Relaxed structures from a DFT study of SiH3Cl adsorbed on bare cubic TaN(100), distorted

They can include metastable forms and reference structures, such as a clean host or a free molecule. Learned potentials proposed many of the starting structures, and made any amorphous part.

A slab (ClH3N48SiTa48), relaxed in r2SCAN+rVV10 with the first 32 atoms held:
101
Lattice="12.4087 0 0 0 12.4087 0 0 0 22" pbc="T T F"
N 0 0 5
N 3.102 0 5
N 6.204 0 5
N 9.306 0 5
Ta 1.551 1.551 5
Ta 4.653 1.551 5
Ta 7.755 1.551 5
Ta 10.858 1.551 5
N 0 3.102 5
N 3.102 3.102 5
N 6.204 3.102 5
N 9.306 3.102 5
Ta 1.551 4.653 5
Ta 4.653 4.653 5
Ta 7.755 4.653 5
Ta 10.858 4.653 5
N 0 6.204 5
N 3.102 6.204 5
N 6.204 6.204 5
N 9.306 6.204 5
Ta 1.551 7.755 5
Ta 4.653 7.755 5
Ta 7.755 7.755 5
Ta 10.858 7.755 5
N 0 9.306 5
N 3.102 9.306 5
N 6.204 9.306 5
N 9.306 9.306 5
Ta 1.551 10.858 5
Ta 4.653 10.858 5
Ta 7.755 10.858 5
Ta 10.858 10.858 5
N 7.757 4.528 7.037
N 7.737 7.882 7.025
Ta 2.911 0.003 7.139
N 4.609 1.382 7.109
N 10.804 1.383 7.131
N 7.767 1.744 7.138
N 1.572 1.752 7.112
Ta 3.305 3.126 7.143
Ta 9.455 3.167 7.133
N 1.566 4.457 7.106
N 4.648 4.863 7.098
N 10.876 4.851 7.104
Ta 2.92 6.21 7.137
N 4.654 7.547 7.093
N 10.901 7.57 7.054
N 1.562 7.956 7.105
Ta 3.304 9.289 7.143
N 1.577 10.665 7.125
N 7.762 10.659 7.139
N 4.608 11.032 7.112
N 10.804 11.018 7.133
Ta 9.109 12.405 7.104
Ta 0.125 0.003 7.226
Ta 6.292 0.001 7.223
Ta 6.068 3.125 7.197
Ta 12.253 3.122 7.238
Ta 0.145 6.209 7.241
Ta 9.448 9.229 7.15
Ta 6.057 9.289 7.186
Ta 6.363 6.199 7.289
Ta 12.265 9.292 7.255
Ta 9.186 6.216 7.394
Ta 7.637 1.442 9.237
Ta 1.501 1.473 9.193
Ta 4.773 1.47 9.22
Ta 10.948 1.625 9.216
Ta 4.733 4.634 9.188
Ta 1.52 4.693 9.196
Ta 1.503 7.725 9.199
Ta 4.707 7.774 9.183
Ta 10.942 10.785 9.219
Ta 1.473 10.864 9.208
Ta 4.764 10.965 9.224
Ta 7.633 10.977 9.235
N 9.279 3.046 9.336
Ta 7.717 7.738 9.315
N 9.292 0.005 9.36
N 3.153 3.085 9.362
Ta 10.993 4.496 9.361
Ta 7.723 4.726 9.351
N 3.089 6.209 9.443
Ta 10.941 7.869 9.377
N 3.137 9.328 9.37
N 9.268 9.384 9.368
N 3.087 12.397 9.446
N 0.163 3.047 9.53
N 6.228 3.089 9.515
N 12.389 6.202 9.518
N 6.203 9.338 9.505
N 6.131 6.226 9.588
N 0.102 9.323 9.629
N 12.361 12.402 9.608
N 9.394 6.207 9.664
N 6.194 0.005 9.93
H 7.886 5.025 11.222
H 7.884 7.541 11.175
H 10.736 7.927 11.18
Si 9.05 6.323 11.478
Cl 10.969 4.213 11.779

A slab (ClH3N48SiTa48), relaxed in r2SCAN+rVV10 with the first 32 atoms held:
101
Lattice="12.4087 0 0 0 12.4087 0 0 0 22" pbc="T T F"
N 0 0 5
N 3.102 0 5
N 6.204 0 5
N 9.306 0 5
Ta 1.551 1.551 5
Ta 4.653 1.551 5
Ta 7.755 1.551 5
Ta 10.858 1.551 5
N 0 3.102 5
N 3.102 3.102 5
N 6.204 3.102 5
N 9.306 3.102 5
Ta 1.551 4.653 5
Ta 4.653 4.653 5
Ta 7.755 4.653 5
Ta 10.858 4.653 5
N 0 6.204 5
N 3.102 6.204 5
N 6.204 6.204 5
N 9.306 6.204 5
Ta 1.551 7.755 5
Ta 4.653 7.755 5
Ta 7.755 7.755 5
Ta 10.858 7.755 5
N 0 9.306 5
N 3.102 9.306 5
N 6.204 9.306 5
N 9.306 9.306 5
Ta 1.551 10.858 5
Ta 4.653 10.858 5
Ta 7.755 10.858 5
Ta 10.858 10.858 5
N 4.654 1.375 7.144
N 10.901 1.362 7.104
N 1.49 1.737 7.11
N 7.732 1.713 7.143
Ta 6.045 3.098 7.113
Ta 12.183 3.105 7.144
N 1.492 4.47 7.109
N 7.731 4.478 7.141
N 10.89 4.846 7.11
Ta 0.203 6.221 7.145
Ta 6.34 6.218 7.133
N 4.642 7.594 7.127
N 10.881 7.559 7.106
N 7.747 7.916 7.111
N 1.541 7.957 7.117
Ta 6.044 9.313 7.086
Ta 12.204 9.295 7.144
N 1.539 10.652 7.113
N 7.761 10.695 7.14
N 4.627 11.027 7.086
N 10.893 11.026 7.116
Ta 0.204 12.394 7.144
Ta 6.347 12.391 7.131
Ta 3.183 3.101 7.227
Ta 9.437 3.098 7.197
N 4.651 4.823 7.15
Ta 2.959 6.213 7.221
Ta 9.199 6.199 7.244
Ta 9.439 9.298 7.208
Ta 2.951 12.406 7.22
Ta 9.216 12.403 7.234
Ta 3.249 9.3 7.294
Ta 7.871 1.435 9.247
Ta 10.737 1.482 9.225
Ta 1.657 1.623 9.225
Ta 4.528 1.674 9.242
Ta 4.532 4.543 9.245
Ta 1.666 4.599 9.221
Ta 10.759 4.681 9.213
Ta 7.855 4.75 9.231
Ta 1.622 7.729 9.21
Ta 10.758 7.708 9.206
N 6.286 9.334 9.212
Ta 1.618 10.865 9.206
Ta 10.722 10.959 9.23
N 6.196 0.018 9.342
N 6.194 3.101 9.347
N 6.193 6.174 9.341
Ta 7.87 7.641 9.283
N 12.36 9.31 9.341
Ta 4.535 10.806 9.296
Ta 7.869 10.967 9.31
N 0.022 0.014 9.387
N 12.376 3.101 9.366
N 0.031 6.186 9.392
Ta 4.555 7.846 9.378
N 9.313 9.312 9.497
N 3.121 0.025 9.561
N 9.267 3.099 9.555
N 3.149 6.21 9.586
N 2.968 9.303 9.665
N 9.37 6.175 9.79
N 9.344 0.032 9.931
N 3.061 3.105 9.891
H 7.37 8.031 11.111
H 4.99 10.537 11.11
Si 6.034 9.143 11.165
H 7.22 10.311 11.173
Cl 5.936 9.119 13.289

A slab (ClH3N48SiTa48), relaxed in r2SCAN+rVV10 with the first 32 atoms held:
101
Lattice="12.4087 0 0 0 12.4087 0 0 0 22" pbc="T T F"
N 0 0 5
N 3.102 0 5
N 6.204 0 5
N 9.306 0 5
Ta 1.551 1.551 5
Ta 4.653 1.551 5
Ta 7.755 1.551 5
Ta 10.858 1.551 5
N 0 3.102 5
N 3.102 3.102 5
N 6.204 3.102 5
N 9.306 3.102 5
Ta 1.551 4.653 5
Ta 4.653 4.653 5
Ta 7.755 4.653 5
Ta 10.858 4.653 5
N 0 6.204 5
N 3.102 6.204 5
N 6.204 6.204 5
N 9.306 6.204 5
Ta 1.551 7.755 5
Ta 4.653 7.755 5
Ta 7.755 7.755 5
Ta 10.858 7.755 5
N 0 9.306 5
N 3.102 9.306 5
N 6.204 9.306 5
N 9.306 9.306 5
Ta 1.551 10.858 5
Ta 4.653 10.858 5
Ta 7.755 10.858 5
Ta 10.858 10.858 5
N 4.654 1.343 7.103
N 10.867 1.373 7.098
N 1.575 1.74 7.109
N 7.758 1.7 7.091
Ta 3.296 3.086 7.144
Ta 9.464 3.074 7.13
N 1.568 4.462 7.126
N 7.75 4.465 7.131
N 4.6 4.829 7.115
N 10.831 4.829 7.145
Ta 2.893 6.2 7.123
Ta 9.122 6.193 7.11
N 4.581 7.576 7.112
N 10.807 7.592 7.132
N 7.765 7.932 7.133
N 1.572 7.955 7.105
Ta 3.294 9.332 7.134
Ta 9.445 9.352 7.129
N 1.555 10.663 7.105
N 7.714 10.673 7.05
N 10.884 11.028 7.122
N 4.663 11.06 7.11
Ta 2.921 12.406 7.138
Ta 0.142 0.002 7.234
Ta 6.06 3.094 7.201
Ta 0.118 6.212 7.225
Ta 6.279 6.208 7.217
Ta 6.057 9.305 7.22
Ta 9.17 12.363 7.156
Ta 12.287 3.1 7.252
Ta 12.26 9.318 7.264
Ta 6.379 12.397 7.29
Ta 1.45 1.564 9.204
Ta 4.675 1.586 9.189
Ta 1.461 4.625 9.222
Ta 10.946 4.574 9.234
Ta 4.755 4.742 9.227
Ta 7.639 4.778 9.227
Ta 1.506 7.669 9.192
Ta 4.771 7.707 9.22
Ta 7.64 7.655 9.23
Ta 10.954 7.829 9.222
Ta 4.73 10.825 9.197
Ta 1.504 10.874 9.196
Ta 7.583 1.586 9.303
Ta 10.939 1.665 9.307
N 9.269 3.171 9.316
N 9.281 9.272 9.314
Ta 7.681 10.951 9.319
N 3.062 0.013 9.403
N 3.114 3.128 9.389
N 3.087 6.184 9.417
N 9.296 6.213 9.359
N 3.148 9.284 9.374
Ta 11.012 10.681 9.375
N 9.419 12.367 9.428
N 12.388 12.401 9.505
N 6.062 0.028 9.587
N 6.192 3.146 9.581
N 12.368 6.191 9.612
N 0.178 9.223 9.565
N 6.241 9.303 9.552
N 0.065 3.123 9.74
N 6.178 6.214 9.893
Si 8.896 0.464 11.143
H 10.382 1.484 11.13
H 7.945 11.343 11.139
Cl 11.001 10.438 11.776
H 9.324 0.042 12.496

A slab (ClH3N48SiTa48), relaxed in r2SCAN+rVV10 with the first 32 atoms held:
101
Lattice="12.4087 0 0 0 12.4087 0 0 0 22" pbc="T T F"
N 0 0 5
N 3.102 0 5
N 6.204 0 5
N 9.306 0 5
Ta 1.551 1.551 5
Ta 4.653 1.551 5
Ta 7.755 1.551 5
Ta 10.858 1.551 5
N 0 3.102 5
N 3.102 3.102 5
N 6.204 3.102 5
N 9.306 3.102 5
Ta 1.551 4.653 5
Ta 4.653 4.653 5
Ta 7.755 4.653 5
Ta 10.858 4.653 5
N 0 6.204 5
N 3.102 6.204 5
N 6.204 6.204 5
N 9.306 6.204 5
Ta 1.551 7.755 5
Ta 4.653 7.755 5
Ta 7.755 7.755 5
Ta 10.858 7.755 5
N 0 9.306 5
N 3.102 9.306 5
N 6.204 9.306 5
N 9.306 9.306 5
Ta 1.551 10.858 5
Ta 4.653 10.858 5
Ta 7.755 10.858 5
Ta 10.858 10.858 5
N 7.77 10.663 7.042
Ta 2.967 0.028 7.105
N 10.811 1.383 7.104
N 7.782 1.729 7.111
Ta 3.226 3.068 7.107
N 7.801 4.443 7.103
N 1.604 4.567 7.137
N 4.607 4.819 7.13
N 10.804 4.846 7.099
Ta 9.072 6.198 7.149
Ta 3.033 6.354 7.132
N 4.773 7.639 7.08
N 10.807 7.58 7.1
N 1.435 7.92 7.135
N 7.779 7.93 7.117
N 1.568 10.698 7.129
N 4.618 10.926 7.093
N 10.789 11.069 7.102
Ta 0.074 0.011 7.228
N 4.661 1.364 7.153
N 1.528 1.735 7.155
Ta 6.111 3.095 7.234
Ta 9.521 3.113 7.163
Ta 12.252 3.13 7.193
Ta 6.378 6.204 7.188
Ta 3.186 9.181 7.153
Ta 9.485 9.315 7.163
Ta 12.215 9.331 7.193
Ta 6.345 12.361 7.214
Ta 9.06 12.396 7.163
Ta 0.058 6.215 7.258
Ta 6.157 9.305 7.356
Ta 1.42 1.437 9.244
Ta 10.977 1.472 9.223
Ta 7.619 1.646 9.229
Ta 4.768 1.679 9.248
Ta 4.772 4.529 9.23
Ta 7.625 4.557 9.224
Ta 10.983 4.744 9.221
Ta 1.431 4.786 9.231
Ta 1.426 7.659 9.241
Ta 10.963 7.698 9.227
Ta 1.417 10.982 9.226
Ta 10.979 10.957 9.224
N 3.079 0.011 9.33
N 9.287 0.028 9.324
N 3.098 3.107 9.348
N 3.098 6.2 9.345
N 9.293 6.179 9.276
N 3.029 9.328 9.318
N 9.353 9.325 9.345
Ta 4.748 10.742 9.349
N 9.334 3.102 9.358
Ta 7.66 7.838 9.415
Ta 4.741 7.882 9.366
Ta 7.693 10.803 9.416
N 6.139 0.025 9.504
N 0.041 3.115 9.528
N 6.151 6.185 9.461
N 0.016 9.322 9.535
N 12.384 0.013 9.928
N 6.209 3.105 9.936
N 12.377 6.22 9.897
N 6.216 9.327 10.196
H 7.808 11.021 11.188
H 4.494 8.086 11.303
H 4.492 10.567 11.275
Cl 7.992 7.48 11.782
Si 5.51 9.335 11.838

A slab (ClH3N48SiTa48), relaxed in rev-vdW-DF2 with the first 32 atoms held:
101
Lattice="12.4534 0 0 0 12.4534 0 0 0 22.0792" pbc="T T F"
N 0 0 5.018
N 3.113 0 5.018
N 6.226 0 5.018
N 9.339 0 5.018
Ta 1.557 1.557 5.018
Ta 4.67 1.557 5.018
Ta 7.783 1.557 5.018
Ta 10.897 1.557 5.018
N 0 3.113 5.018
N 3.113 3.113 5.018
N 6.226 3.113 5.018
N 9.339 3.113 5.018
Ta 1.557 4.67 5.018
Ta 4.67 4.67 5.018
Ta 7.783 4.67 5.018
Ta 10.897 4.67 5.018
N 0 6.226 5.018
N 3.113 6.226 5.018
N 6.226 6.226 5.018
N 9.339 6.226 5.018
Ta 1.557 7.783 5.018
Ta 4.67 7.783 5.018
Ta 7.783 7.783 5.018
Ta 10.897 7.783 5.018
N 0 9.339 5.018
N 3.113 9.339 5.018
N 6.226 9.339 5.018
N 9.339 9.339 5.018
Ta 1.557 10.897 5.018
Ta 4.67 10.897 5.018
Ta 7.783 10.897 5.018
Ta 10.897 10.897 5.018
N 4.656 7.617 7.145
N 10.905 7.603 7.149
N 7.774 7.944 7.128
Ta 6.056 9.341 7.123
N 7.781 10.727 7.149
N 4.642 11.062 7.102
N 4.669 1.38 7.162
N 10.904 1.374 7.153
N 1.527 1.73 7.159
N 7.756 1.717 7.169
Ta 6.065 3.109 7.158
Ta 9.454 3.109 7.239
Ta 12.268 3.106 7.163
N 1.521 4.49 7.16
N 7.757 4.5 7.169
N 4.67 4.84 7.167
N 10.915 4.843 7.155
Ta 0.167 6.234 7.171
Ta 6.365 6.245 7.181
N 1.542 7.967 7.163
Ta 12.276 9.34 7.168
N 1.546 10.714 7.155
N 10.899 11.068 7.153
Ta 0.161 12.446 7.172
Ta 6.368 12.428 7.184
Ta 3.215 3.112 7.255
Ta 2.986 6.235 7.263
Ta 9.222 6.22 7.267
Ta 3.252 9.334 7.289
Ta 9.45 9.334 7.253
Ta 2.98 12.447 7.265
Ta 9.217 12.446 7.271
Ta 7.861 1.487 9.278
Ta 10.809 1.548 9.263
Ta 1.619 1.55 9.27
Ta 4.58 1.627 9.266
Ta 4.589 4.608 9.268
Ta 1.639 4.694 9.268
Ta 7.862 4.725 9.272
Ta 10.817 4.656 9.262
Ta 1.625 7.747 9.267
Ta 7.884 7.686 9.32
Ta 10.832 7.767 9.255
N 6.284 9.359 9.251
Ta 1.613 10.925 9.261
Ta 4.567 10.892 9.327
Ta 10.814 10.924 9.263
Ta 7.859 10.964 9.334
N 6.21 0.024 9.418
N 6.221 3.11 9.412
N 12.427 3.112 9.425
N 6.214 6.194 9.409
Ta 4.587 7.833 9.398
N 12.418 9.34 9.413
N 0.01 0.009 9.456
N 0.018 6.213 9.452
N 3.121 0.026 9.642
N 9.305 3.107 9.633
N 3.015 9.343 9.635
N 9.343 9.338 9.558
N 3.061 3.115 9.713
N 3.155 6.229 9.661
N 9.402 6.196 9.717
N 9.381 0.016 9.756
H 7.415 8.043 11.161
H 7.228 10.342 11.212
H 4.973 10.571 11.157
Si 6.035 9.153 11.252
Cl 5.978 9.153 13.391

A slab (ClH3N48SiTa48), relaxed in vdW-DF2 with the first 32 atoms held:
101
Lattice="12.7711 0 0 0 12.7711 0 0 0 22.6424" pbc="T T F"
N 0 0 5.146
N 3.193 0 5.146
N 6.385 0 5.146
N 9.578 0 5.146
Ta 1.596 1.596 5.146
Ta 4.789 1.596 5.146
Ta 7.981 1.596 5.146
Ta 11.175 1.596 5.146
N 0 3.193 5.146
N 3.193 3.193 5.146
N 6.385 3.193 5.146
N 9.578 3.193 5.146
Ta 1.596 4.789 5.146
Ta 4.789 4.789 5.146
Ta 7.981 4.789 5.146
Ta 11.175 4.789 5.146
N 0 6.385 5.146
N 3.193 6.385 5.146
N 6.385 6.385 5.146
N 9.578 6.385 5.146
Ta 1.596 7.981 5.146
Ta 4.789 7.981 5.146
Ta 7.981 7.981 5.146
Ta 11.175 7.981 5.146
N 0 9.578 5.146
N 3.193 9.578 5.146
N 6.385 9.578 5.146
N 9.578 9.578 5.146
Ta 1.596 11.175 5.146
Ta 4.789 11.175 5.146
Ta 7.981 11.175 5.146
Ta 11.175 11.175 5.146
N 4.614 7.913 7.223
Ta 6.466 0.101 7.33
N 11.248 1.436 7.331
N 1.556 1.766 7.335
Ta 6.328 3.087 7.328
N 1.543 4.586 7.319
N 11.255 4.998 7.318
N 11.231 7.825 7.338
N 8.149 8.101 7.319
N 1.585 10.97 7.339
N 7.958 11.072 7.34
N 4.83 11.21 7.251
N 11.265 11.383 7.331
N 4.732 1.437 7.401
N 8.065 1.756 7.405
Ta 9.767 3.232 7.414
Ta 12.538 3.213 7.376
N 7.936 4.733 7.359
N 4.836 4.906 7.354
Ta 0.253 6.39 7.367
Ta 3.005 6.367 7.406
Ta 6.414 6.589 7.378
N 1.608 8.177 7.354
Ta 6.333 9.404 7.405
Ta 9.788 9.613 7.395
Ta 12.567 9.591 7.375
Ta 0.267 12.749 7.366
Ta 3.035 12.729 7.42
Ta 9.55 0.021 7.501
Ta 3.256 3.182 7.508
Ta 9.552 6.399 7.535
Ta 3.289 9.613 7.645
Ta 1.748 1.703 9.545
Ta 4.66 4.633 9.546
Ta 8.116 4.947 9.543
Ta 8.165 11.318 9.532
Ta 11.054 11.32 9.547
N 0.036 0.016 9.595
Ta 8.14 1.444 9.58
Ta 11.043 1.5 9.55
Ta 4.647 1.752 9.584
N 0.002 3.193 9.592
N 6.357 3.179 9.6
Ta 1.768 4.658 9.551
Ta 11.038 4.891 9.551
N 6.378 6.31 9.587
N 0.02 6.393 9.589
Ta 8.089 7.885 9.631
Ta 11.021 7.862 9.564
Ta 1.746 8.048 9.553
N 0.021 9.583 9.566
N 6.519 9.662 9.599
Ta 1.772 11.101 9.568
N 6.438 12.761 9.61
Ta 4.809 8.042 9.674
N 3.259 0.002 9.791
N 9.537 3.207 9.79
N 3.237 6.368 9.769
N 9.604 9.591 9.77
Ta 4.773 11.07 9.768
N 3.177 9.538 10.095
N 9.624 0.012 10.302
N 3.177 3.184 10.307
N 9.63 6.362 10.281
H 7.497 7.916 11.642
H 4.88 11.068 11.558
Si 5.953 7.903 12.083
Cl 5.883 5.953 13.002
H 6.07 8.831 13.242

A slab (ClH3N48SiTa48), relaxed in RPBE with the first 32 atoms held:
101
Lattice="12.5552 0 0 0 12.5552 0 0 0 22.2596" pbc="T T F"
N 0 0 5.059
N 3.139 0 5.059
N 6.277 0 5.059
N 9.416 0 5.059
Ta 1.569 1.569 5.059
Ta 4.708 1.569 5.059
Ta 7.846 1.569 5.059
Ta 10.986 1.569 5.059
N 0 3.139 5.059
N 3.139 3.139 5.059
N 6.277 3.139 5.059
N 9.416 3.139 5.059
Ta 1.569 4.708 5.059
Ta 4.708 4.708 5.059
Ta 7.846 4.708 5.059
Ta 10.986 4.708 5.059
N 0 6.277 5.059
N 3.139 6.277 5.059
N 6.277 6.277 5.059
N 9.416 6.277 5.059
Ta 1.569 7.846 5.059
Ta 4.708 7.846 5.059
Ta 7.846 7.846 5.059
Ta 10.986 7.846 5.059
N 0 9.416 5.059
N 3.139 9.416 5.059
N 6.277 9.416 5.059
N 9.416 9.416 5.059
Ta 1.569 10.986 5.059
Ta 4.708 10.986 5.059
Ta 7.846 10.986 5.059
Ta 10.986 10.986 5.059
N 4.674 7.674 7.134
N 7.876 8.007 7.13
N 4.715 1.391 7.225
N 11.03 1.384 7.197
N 1.517 1.749 7.198
N 7.826 1.746 7.234
Ta 6.117 3.133 7.211
Ta 12.348 3.142 7.234
N 1.51 4.527 7.203
N 7.814 4.55 7.217
N 4.718 4.877 7.228
N 10.99 4.9 7.201
Ta 0.172 6.288 7.229
Ta 6.406 6.327 7.243
N 10.986 7.655 7.198
N 1.582 8.035 7.191
Ta 12.384 9.401 7.229
N 1.58 10.782 7.189
N 7.843 10.817 7.204
N 4.724 11.138 7.18
N 11.025 11.153 7.204
Ta 0.192 12.539 7.236
Ta 6.423 12.552 7.218
Ta 9.33 0.008 7.285
Ta 3.218 3.138 7.289
Ta 9.537 3.138 7.283
Ta 3.004 6.279 7.304
Ta 6.146 9.373 7.25
Ta 9.548 9.399 7.296
Ta 3.019 12.541 7.307
Ta 9.27 6.298 7.358
Ta 3.315 9.406 7.38
Ta 7.97 1.486 9.349
Ta 10.885 1.514 9.331
Ta 1.663 1.636 9.329
Ta 4.584 1.675 9.344
Ta 1.671 4.638 9.33
Ta 4.584 4.6 9.344
Ta 10.909 4.715 9.315
Ta 7.93 4.794 9.327
Ta 1.607 7.769 9.304
Ta 10.911 7.86 9.311
Ta 1.595 11.047 9.301
Ta 7.971 11.117 9.328
Ta 10.873 11.074 9.327
Ta 4.638 10.864 9.432
N 6.301 0.022 9.481
N 6.261 3.134 9.489
N 12.518 3.134 9.522
N 6.252 6.246 9.487
N 0.027 6.251 9.539
Ta 7.912 7.783 9.516
Ta 4.656 7.96 9.488
N 12.499 9.432 9.496
N 6.378 9.454 9.459
N 0.021 0.028 9.55
N 2.951 9.418 9.638
N 9.416 9.448 9.64
N 3.159 0.007 9.669
N 9.388 3.146 9.7
N 3.162 6.267 9.667
N 9.492 6.26 9.76
N 9.441 0.023 10
N 3.101 3.132 9.984
H 7.865 7.689 11.306
H 4.717 10.694 11.409
Si 4.778 9.11 11.84
H 5.96 9.303 12.746
Cl 3.135 9.142 13.194

A slab (ClH3N48SiTa48), relaxed in rev-vdW-DF2 with the first 32 atoms held:
101
Lattice="12.4534 0 0 0 12.4534 0 0 0 22.0792" pbc="T T F"
N 0 0 5.018
N 3.113 0 5.018
N 6.226 0 5.018
N 9.339 0 5.018
Ta 1.557 1.557 5.018
Ta 4.67 1.557 5.018
Ta 7.783 1.557 5.018
Ta 10.897 1.557 5.018
N 0 3.113 5.018
N 3.113 3.113 5.018
N 6.226 3.113 5.018
N 9.339 3.113 5.018
Ta 1.557 4.67 5.018
Ta 4.67 4.67 5.018
Ta 7.783 4.67 5.018
Ta 10.897 4.67 5.018
N 0 6.226 5.018
N 3.113 6.226 5.018
N 6.226 6.226 5.018
N 9.339 6.226 5.018
Ta 1.557 7.783 5.018
Ta 4.67 7.783 5.018
Ta 7.783 7.783 5.018
Ta 10.897 7.783 5.018
N 0 9.339 5.018
N 3.113 9.339 5.018
N 6.226 9.339 5.018
N 9.339 9.339 5.018
Ta 1.557 10.897 5.018
Ta 4.67 10.897 5.018
Ta 7.783 10.897 5.018
Ta 10.897 10.897 5.018
N 7.797 1.729 7.149
N 7.803 4.493 7.147
N 10.869 4.852 7.149
N 4.669 7.627 7.121
N 10.864 7.604 7.146
N 7.801 7.957 7.129
N 7.793 10.721 7.072
N 4.675 11.049 7.114
N 4.664 1.388 7.172
N 10.869 1.372 7.151
N 1.558 1.719 7.165
Ta 3.247 3.109 7.155
Ta 9.511 3.11 7.183
Ta 12.316 3.113 7.236
N 1.56 4.505 7.163
N 4.655 4.838 7.167
Ta 2.975 6.234 7.161
Ta 9.133 6.231 7.172
Ta 6.358 6.256 7.238
N 1.564 7.955 7.157
Ta 3.283 9.341 7.175
Ta 9.484 9.345 7.193
Ta 12.318 9.341 7.243
N 1.564 10.727 7.157
N 10.865 11.078 7.15
Ta 2.979 12.448 7.161
Ta 9.134 12.444 7.188
Ta 6.123 3.115 7.261
Ta 0.101 6.229 7.257
Ta 6.153 9.34 7.304
Ta 6.358 12.416 7.258
Ta 0.1 12.45 7.255
Ta 1.463 1.496 9.265
Ta 7.687 1.625 9.267
Ta 10.981 1.56 9.262
Ta 4.769 1.658 9.28
Ta 4.762 4.565 9.276
Ta 7.683 4.612 9.263
Ta 1.46 4.731 9.262
Ta 10.983 4.655 9.259
N 9.337 6.198 9.319
Ta 1.465 7.719 9.257
Ta 10.983 7.803 9.26
Ta 10.996 10.895 9.264
Ta 1.469 10.962 9.257
N 3.106 0.008 9.389
N 9.335 0.023 9.372
N 3.099 3.113 9.423
N 3.1 6.223 9.386
Ta 7.729 7.831 9.422
Ta 4.763 7.894 9.378
N 3.062 9.341 9.369
N 9.395 9.349 9.432
Ta 4.752 10.809 9.369
Ta 7.755 10.87 9.429
N 6.187 0.033 9.546
N 9.37 3.116 9.458
N 6.174 6.202 9.511
N 0.04 9.343 9.649
N 12.414 0.003 9.74
N 0.035 3.109 9.652
N 12.402 6.227 9.716
N 6.242 3.116 9.852
N 6.263 9.363 10.135
H 7.841 11.066 11.22
H 4.582 8.113 11.326
H 4.566 10.611 11.293
Cl 7.985 7.503 11.813
Si 5.63 9.373 11.831

A slab (ClH3N48SiTa48), relaxed in vdW-DF2 with the first 32 atoms held:
101
Lattice="12.7711 0 0 0 12.7711 0 0 0 22.6424" pbc="T T F"
N 0 0 5.146
N 3.193 0 5.146
N 6.385 0 5.146
N 9.578 0 5.146
Ta 1.596 1.596 5.146
Ta 4.789 1.596 5.146
Ta 7.981 1.596 5.146
Ta 11.175 1.596 5.146
N 0 3.193 5.146
N 3.193 3.193 5.146
N 6.385 3.193 5.146
N 9.578 3.193 5.146
Ta 1.596 4.789 5.146
Ta 4.789 4.789 5.146
Ta 7.981 4.789 5.146
Ta 11.175 4.789 5.146
N 0 6.385 5.146
N 3.193 6.385 5.146
N 6.385 6.385 5.146
N 9.578 6.385 5.146
Ta 1.596 7.981 5.146
Ta 4.789 7.981 5.146
Ta 7.981 7.981 5.146
Ta 11.175 7.981 5.146
N 0 9.578 5.146
N 3.193 9.578 5.146
N 6.385 9.578 5.146
N 9.578 9.578 5.146
Ta 1.596 11.175 5.146
Ta 4.789 11.175 5.146
Ta 7.981 11.175 5.146
Ta 11.175 11.175 5.146
N 7.989 10.959 7.23
Ta 3.127 0.144 7.322
N 11.106 1.439 7.336
N 8.012 1.764 7.343
Ta 3.237 3.07 7.332
N 8.033 4.588 7.324
N 4.725 4.896 7.347
N 11.107 4.998 7.322
Ta 3.146 6.577 7.339
N 11.117 7.832 7.33
N 4.931 7.897 7.276
N 7.999 8.158 7.345
N 1.635 11.097 7.339
N 4.754 11.234 7.295
N 11.093 11.387 7.325
N 4.876 1.458 7.385
N 1.492 1.754 7.401
Ta 9.812 3.214 7.378
Ta 12.572 3.233 7.407
N 1.636 4.726 7.356
Ta 6.571 6.378 7.399
Ta 9.318 6.384 7.365
N 1.467 8.138 7.389
Ta 3.25 9.419 7.375
Ta 9.772 9.598 7.371
Ta 12.563 9.623 7.4
Ta 6.556 12.714 7.437
Ta 9.303 12.746 7.386
Ta 0.028 0.02 7.505
Ta 6.329 3.194 7.514
Ta 0.027 6.408 7.517
Ta 6.355 9.584 7.617
Ta 11.303 1.491 9.55
Ta 4.916 4.651 9.532
Ta 7.815 4.67 9.545
Ta 11.318 4.926 9.546
Ta 1.451 4.955 9.535
N 9.576 6.383 9.523
Ta 11.302 7.89 9.547
Ta 1.454 11.333 9.522
Ta 11.334 11.308 9.547
N 3.145 0.026 9.584
N 9.573 0.015 9.58
Ta 1.429 1.463 9.578
Ta 7.81 1.73 9.555
Ta 4.912 1.768 9.573
N 3.195 3.218 9.6
N 9.569 3.2 9.59
N 3.151 6.405 9.594
Ta 1.425 7.861 9.575
N 3.138 9.628 9.562
N 9.592 9.606 9.588
Ta 4.912 11.064 9.648
N 6.315 6.377 9.724
Ta 4.881 8.135 9.683
Ta 7.86 8.094 9.743
Ta 7.933 11.109 9.748
N 6.304 0.045 9.773
N 0.028 3.215 9.781
N 0.016 9.603 9.783
N 12.746 0.013 10.296
N 6.379 3.209 10.301
N 12.736 6.399 10.287
N 6.384 9.616 10.565
H 8.027 11.367 11.527
H 4.622 8.365 11.629
H 4.641 10.887 11.598
Cl 8.231 7.693 12.151
Si 5.636 9.633 12.22
